Relaxed surfaces of GaAlO3 (P2/c)

Miller indices refer to the conventional cell with roughly a = 5.2 Å, b = 4.9 Å, c = 7.1 Å, beta = 95.5°. A slab's termination, or an adsorbate's site, needn't be the most stable one. Unless it was free, the lattice is the bulk crystal's, which may come from another functional.

A (10-1) slab (8 Al, 8 Ga and 24 O atoms), relaxed in r2SCAN:
40
Lattice="4.8817 0 0 0 8.4297 0 0 0 22.2665" pbc="T T F"
Ga 4.877 0.019 7.668
O 0.874 1.532 7.83
O 3.306 2.742 7.84
O 0.746 4.151 7.784
Al 2.445 4.205 7.767
O 3.213 5.723 7.818
O 0.962 6.981 7.811
O 3.129 8.393 7.859
Al 2.447 1.409 8.719
Ga 0.001 5.622 8.657
Ga 0.001 2.813 9.035
Al 2.447 7.024 8.999
O 1.725 0.108 9.993
O 3.909 1.405 10.03
O 1.731 2.717 10.031
O 4.067 4.304 10.035
O 1.574 5.599 9.993
O 4.092 6.938 9.993
Ga 0.017 0 10.893
Al 2.429 4.215 10.93
Al 2.453 1.403 11.336
Ga 4.865 5.617 11.373
O 0.814 1.313 12.231
O 3.151 2.901 12.236
O 0.972 4.213 12.237
O 3.308 0.018 12.274
O 3.157 5.51 12.274
O 0.79 7.109 12.273
Ga 4.88 2.805 13.231
Al 2.435 7.023 13.268
Al 2.435 4.209 13.547
Ga 4.88 8.426 13.61
O 1.576 2.876 14.427
O 4.007 4.085 14.437
O 1.752 5.655 14.408
O 1.669 8.324 14.448
Al 2.437 1.413 14.5
O 4.135 1.467 14.482
O 3.92 7.067 14.456
Ga 0.005 5.599 14.599

A (10-1) slab with OH added as an adsorbate (16 Al, 16 Ga, 1 H and 49 O atoms, net moment 1 μB), relaxed in r2SCAN with the first 40 atoms held:
82
Lattice="4.8817 8.4297 0 -4.8817 8.4297 0 0 0 22.2665" pbc="T T F"
Ga -0.005 0.019 6.418
Ga -0.005 8.448 6.418
O 0.746 4.151 6.534
Al -2.437 12.635 6.517
O 0.746 12.581 6.534
Al 2.445 12.635 6.517
O 0.874 1.532 6.58
O -1.576 2.742 6.59
O -1.669 5.723 6.568
O 3.213 5.723 6.568
O -3.92 6.981 6.561
O 0.962 6.981 6.561
O -1.752 8.393 6.609
O 3.129 8.393 6.609
O 0.874 9.962 6.58
O -1.576 11.172 6.59
Ga 0.001 5.622 7.407
Ga 0.001 14.051 7.407
Al -2.435 9.839 7.469
Al 2.447 9.839 7.469
Al -2.435 7.024 7.749
Al 2.447 7.024 7.749
Ga 0.001 2.813 7.785
Ga 0.001 11.242 7.785
O 1.574 5.599 8.743
O -0.79 6.938 8.743
O -3.157 8.537 8.743
O 1.725 8.537 8.743
O 1.574 14.029 8.743
O -0.79 15.368 8.743
O -0.814 4.304 8.785
O -0.972 9.835 8.78
O 3.909 9.835 8.78
O -3.151 11.147 8.781
O 1.731 11.147 8.781
O -0.814 12.734 8.785
Ga -4.865 8.43 9.643
Ga 0.017 8.43 9.643
Al 2.429 4.215 9.68
Al 2.429 12.645 9.68
Ga -0.011 5.629 10.122
Al -2.423 9.805 10.112
Al 2.453 9.828 10.086
Ga 0.004 14.051 10.13
O -4.08 9.736 10.939
O 0.993 4.222 10.986
O -1.711 5.51 11.027
O 3.175 5.518 11.024
O -4.071 7.11 11.027
O 0.811 7.102 11.036
O -1.532 8.422 10.987
O 3.318 8.457 11.025
O 0.821 9.752 10.986
O -1.728 11.339 10.991
O 3.157 11.335 10.974
O 0.977 12.638 11.003
Ga 0.009 2.792 11.904
Al 2.461 7.048 12.019
Al -2.417 7.051 12.025
Ga 0.018 11.218 12.043
Al -2.415 4.212 12.301
Al -2.39 12.68 12.28
Ga -4.811 8.45 12.37
Ga 0.001 8.446 12.36
O -3.181 11.209 13.03
O -0.7 1.49 13.215
O -0.805 4.075 13.158
O 1.788 5.645 13.178
O -3.087 5.657 13.169
O -0.934 7.075 13.217
O 3.956 7.089 13.198
O 1.688 8.331 13.198
O -3.148 8.352 13.172
O -0.741 9.896 13.236
O 1.621 11.305 13.192
O -0.843 12.538 13.203
Ga 0.034 5.614 13.333
Al 2.481 9.837 13.26
Ga 0.047 14.055 13.355
Al -2.387 9.788 13.807
O -2.674 10.067 15.496
H -2.11 10.674 15.981

A (10-1) slab with OH added as an adsorbate (16 Al, 16 Ga, 1 H and 49 O atoms, net moment 1 μB), relaxed in r2SCAN with the first 40 atoms held:
82
Lattice="4.8817 8.4297 0 -4.8817 8.4297 0 0 0 22.2665" pbc="T T F"
Ga -0.005 0.019 6.418
Ga -0.005 8.448 6.418
O 0.746 4.151 6.534
Al -2.437 12.635 6.517
O 0.746 12.581 6.534
Al 2.445 12.635 6.517
O 0.874 1.532 6.58
O -1.576 2.742 6.59
O -1.669 5.723 6.568
O 3.213 5.723 6.568
O -3.92 6.981 6.561
O 0.962 6.981 6.561
O -1.752 8.393 6.609
O 3.129 8.393 6.609
O 0.874 9.962 6.58
O -1.576 11.172 6.59
Ga 0.001 5.622 7.407
Ga 0.001 14.051 7.407
Al -2.435 9.839 7.469
Al 2.447 9.839 7.469
Al -2.435 7.024 7.749
Al 2.447 7.024 7.749
Ga 0.001 2.813 7.785
Ga 0.001 11.242 7.785
O 1.574 5.599 8.743
O -0.79 6.938 8.743
O -3.157 8.537 8.743
O 1.725 8.537 8.743
O 1.574 14.029 8.743
O -0.79 15.368 8.743
O -0.814 4.304 8.785
O -0.972 9.835 8.78
O 3.909 9.835 8.78
O -3.151 11.147 8.781
O 1.731 11.147 8.781
O -0.814 12.734 8.785
Ga -4.865 8.43 9.643
Ga 0.017 8.43 9.643
Al 2.429 4.215 9.68
Al 2.429 12.645 9.68
Al -2.435 9.816 10.094
Al 2.452 9.835 10.085
Ga -0.009 14.036 10.121
Ga -0.044 5.622 10.151
O 0.975 4.213 11.002
O -1.756 5.491 10.996
O 3.156 5.489 11.011
O -4.1 7.097 11.035
O 0.797 7.116 10.98
O -1.581 8.435 11.026
O 3.309 8.436 11.011
O -4.076 9.74 10.994
O 0.819 9.728 10.985
O -1.731 11.319 10.983
O 3.153 11.319 10.991
O 0.96 12.626 10.996
Al 2.423 7.023 11.938
Ga -0.019 2.802 12.043
Al -2.433 6.988 12.029
Ga 0.007 11.202 11.986
Al -2.426 4.196 12.302
Al -2.435 12.568 12.275
Ga -0.015 8.359 12.373
Ga -0.016 16.824 12.365
O 1.595 5.61 12.98
O -0.765 1.426 13.248
O 1.585 2.836 13.182
O -0.866 4.095 13.173
O -3.133 5.629 13.169
O -0.956 6.993 13.158
O 3.866 7.005 13.184
O -3.233 8.286 13.213
O 1.668 8.282 13.188
O -0.746 9.859 13.231
O 1.571 11.287 13.178
O -0.9 12.496 13.203
Al -2.446 9.795 13.275
Al 2.415 9.814 13.263
Ga 0.005 13.998 13.339
Ga -0.102 5.563 13.892
O 0.338 5.578 15.633
H 0.455 6.478 15.953

A (10-1) slab (16 Al, 16 Ga and 48 O atoms), relaxed in r2SCAN with the first 40 atoms held:
80
Lattice="4.8817 8.4297 0 -4.8817 8.4297 0 0 0 22.2665" pbc="T T F"
Ga -0.005 0.019 6.418
Ga -0.005 8.448 6.418
O 0.746 4.151 6.534
Al -2.437 12.635 6.517
O 0.746 12.581 6.534
Al 2.445 12.635 6.517
O 0.874 1.532 6.58
O -1.576 2.742 6.59
O -1.669 5.723 6.568
O 3.213 5.723 6.568
O -3.92 6.981 6.561
O 0.962 6.981 6.561
O -1.752 8.393 6.609
O 3.129 8.393 6.609
O 0.874 9.962 6.58
O -1.576 11.172 6.59
Ga 0.001 5.622 7.407
Ga 0.001 14.051 7.407
Al -2.435 9.839 7.469
Al 2.447 9.839 7.469
Al -2.435 7.024 7.749
Al 2.447 7.024 7.749
Ga 0.001 2.813 7.785
Ga 0.001 11.242 7.785
O 1.574 5.599 8.743
O -0.79 6.938 8.743
O -3.157 8.537 8.743
O 1.725 8.537 8.743
O 1.574 14.029 8.743
O -0.79 15.368 8.743
O -0.814 4.304 8.785
O -0.972 9.835 8.78
O 3.909 9.835 8.78
O -3.151 11.147 8.781
O 1.731 11.147 8.781
O -0.814 12.734 8.785
Ga -4.865 8.43 9.643
Ga 0.017 8.43 9.643
Al 2.429 4.215 9.68
Al 2.429 12.645 9.68
Ga -0.018 5.618 10.124
Al -2.429 9.832 10.087
Al 2.453 9.833 10.087
Ga -0.017 14.047 10.124
O 0.972 4.213 10.987
O -1.726 5.511 11.024
O 3.156 5.51 11.024
O -4.093 7.11 11.023
O 0.789 7.11 11.024
O -1.574 8.449 11.027
O 3.308 8.448 11.024
O -4.066 9.743 10.984
O 0.814 9.743 10.981
O -1.731 11.33 10.987
O 3.151 11.331 10.986
O 0.972 12.642 10.987
Ga -0.002 2.806 11.982
Al -2.448 7.022 12.019
Al 2.434 7.023 12.017
Ga -0.001 11.235 11.981
Al 2.434 4.21 12.299
Al 2.434 12.639 12.297
Ga -0.001 8.426 12.361
Ga 4.879 8.425 12.361
O -0.747 1.466 13.233
O 1.575 2.876 13.178
O -0.875 4.086 13.187
O -3.13 5.654 13.158
O 1.752 5.656 13.159
O -0.962 7.066 13.206
O 3.919 7.067 13.207
O -3.214 8.323 13.199
O 1.669 8.324 13.199
Al -2.446 9.842 13.245
O -0.747 9.896 13.233
O 1.576 11.306 13.178
O -0.874 12.515 13.186
Al 2.436 9.843 13.253
Ga 0.004 5.599 13.352
Ga 0.004 14.029 13.353

A (10-1) slab (16 Al, 16 Ga and 48 O atoms), relaxed in HSE06+D4 with the first 40 atoms held:
80
Lattice="4.8817 8.4297 0 -4.8817 8.4297 0 0 0 22.2665" pbc="T T F"
Ga -0.005 0.019 6.418
Ga -0.005 8.448 6.418
O 0.746 4.151 6.534
Al -2.437 12.635 6.517
O 0.746 12.581 6.534
Al 2.445 12.635 6.517
O 0.874 1.532 6.58
O -1.576 2.742 6.59
O -1.669 5.723 6.568
O 3.213 5.723 6.568
O -3.92 6.981 6.561
O 0.962 6.981 6.561
O -1.752 8.393 6.609
O 3.129 8.393 6.609
O 0.874 9.962 6.58
O -1.576 11.172 6.59
Ga 0.001 5.622 7.407
Ga 0.001 14.051 7.407
Al -2.435 9.839 7.469
Al 2.447 9.839 7.469
Al -2.435 7.024 7.749
Al 2.447 7.024 7.749
Ga 0.001 2.813 7.785
Ga 0.001 11.242 7.785
O 1.574 5.599 8.743
O -0.79 6.938 8.743
O -3.157 8.537 8.743
O 1.725 8.537 8.743
O 1.574 14.029 8.743
O -0.79 15.368 8.743
O -0.814 4.304 8.785
O -0.972 9.835 8.78
O 3.909 9.835 8.78
O -3.151 11.147 8.781
O 1.731 11.147 8.781
O -0.814 12.734 8.785
Ga -4.865 8.43 9.643
Ga 0.017 8.43 9.643
Al 2.429 4.215 9.68
Al 2.429 12.645 9.68
Ga -0.017 5.617 10.104
Al -2.43 9.833 10.06
Al 2.452 9.833 10.06
Ga -0.017 14.046 10.104
O 0.972 4.215 10.964
O -1.725 5.507 11
O 3.157 5.507 11
O -4.097 7.108 11.001
O 0.785 7.108 11.001
O -1.577 8.456 11.006
O 3.305 8.456 11.006
O -4.057 9.742 10.965
O 0.825 9.742 10.965
O -1.734 11.325 10.967
O 3.148 11.325 10.967
O 0.972 12.645 10.964
Ga -0.001 2.807 11.946
Ga -0.001 11.237 11.946
Al -2.449 7.019 11.985
Al 2.432 7.019 11.985
Al 2.433 4.211 12.273
Ga -0.002 8.421 12.342
Al 2.433 12.64 12.273
Ga -0.002 16.851 12.342
O 1.575 2.874 13.134
O -0.874 4.086 13.144
O -3.133 5.656 13.121
O 1.748 5.656 13.121
Al -2.445 9.841 13.131
Al 2.436 9.841 13.131
O 1.575 11.304 13.134
O -0.874 12.516 13.144
O -0.749 1.469 13.182
O -0.964 7.059 13.162
O 3.918 7.059 13.162
O -3.21 8.321 13.156
O 1.672 8.321 13.156
O -0.749 9.898 13.182
Ga 0.003 5.596 13.302
Ga 0.003 14.025 13.302

A (10-1) slab with OH added as an adsorbate (16 Al, 16 Ga, 1 H and 49 O atoms, net moment 1 μB), relaxed in HSE06+D4 with the first 40 atoms held:
82
Lattice="4.8817 8.4297 0 -4.8817 8.4297 0 0 0 22.2665" pbc="T T F"
Ga -0.005 0.019 6.418
Ga -0.005 8.448 6.418
O 0.746 4.151 6.534
Al -2.437 12.635 6.517
O 0.746 12.581 6.534
Al 2.445 12.635 6.517
O 0.874 1.532 6.58
O -1.576 2.742 6.59
O -1.669 5.723 6.568
O 3.213 5.723 6.568
O -3.92 6.981 6.561
O 0.962 6.981 6.561
O -1.752 8.393 6.609
O 3.129 8.393 6.609
O 0.874 9.962 6.58
O -1.576 11.172 6.59
Ga 0.001 5.622 7.407
Ga 0.001 14.051 7.407
Al -2.435 9.839 7.469
Al 2.447 9.839 7.469
Al -2.435 7.024 7.749
Al 2.447 7.024 7.749
Ga 0.001 2.813 7.785
Ga 0.001 11.242 7.785
O 1.574 5.599 8.743
O -0.79 6.938 8.743
O -3.157 8.537 8.743
O 1.725 8.537 8.743
O 1.574 14.029 8.743
O -0.79 15.368 8.743
O -0.814 4.304 8.785
O -0.972 9.835 8.78
O 3.909 9.835 8.78
O -3.151 11.147 8.781
O 1.731 11.147 8.781
O -0.814 12.734 8.785
Ga -4.865 8.43 9.643
Ga 0.017 8.43 9.643
Al 2.429 4.215 9.68
Al 2.429 12.645 9.68
Ga -0.01 5.632 10.1
Al -2.418 9.806 10.098
Al 2.447 9.826 10.058
Ga 0.009 14.05 10.108
O -4.074 9.738 10.919
O 3.149 11.331 10.946
O 0.993 4.225 10.969
O -1.708 5.506 11.003
O 3.178 5.521 10.998
O -4.072 7.111 11.006
O 0.813 7.098 11.014
O -1.526 8.421 10.963
O 3.314 8.469 11.007
O 0.827 9.752 10.968
O -1.745 11.339 10.996
O 0.978 12.642 10.982
Ga -0.01 2.794 11.833
Al -2.412 7.05 11.988
Al 2.465 7.053 11.988
Ga 0.016 11.219 12.011
Al -2.373 12.699 12.244
Al -2.415 4.215 12.278
Ga 0.006 8.443 12.336
Ga -4.798 8.453 12.353
O -3.152 11.189 12.978
O -0.794 4.07 13.105
O 1.792 5.642 13.143
O -3.082 5.659 13.134
O -3.136 8.345 13.134
O 1.625 11.301 13.146
O -0.694 1.502 13.157
O -0.929 7.068 13.173
O 3.962 7.089 13.153
O 1.696 8.329 13.156
Al 2.488 9.835 13.154
O -0.731 9.893 13.197
O -0.836 12.545 13.166
Ga 0.038 5.609 13.274
Ga 0.054 14.06 13.309
Al -2.354 9.749 13.801
O -2.698 10.083 15.444
H -2.161 10.694 15.942
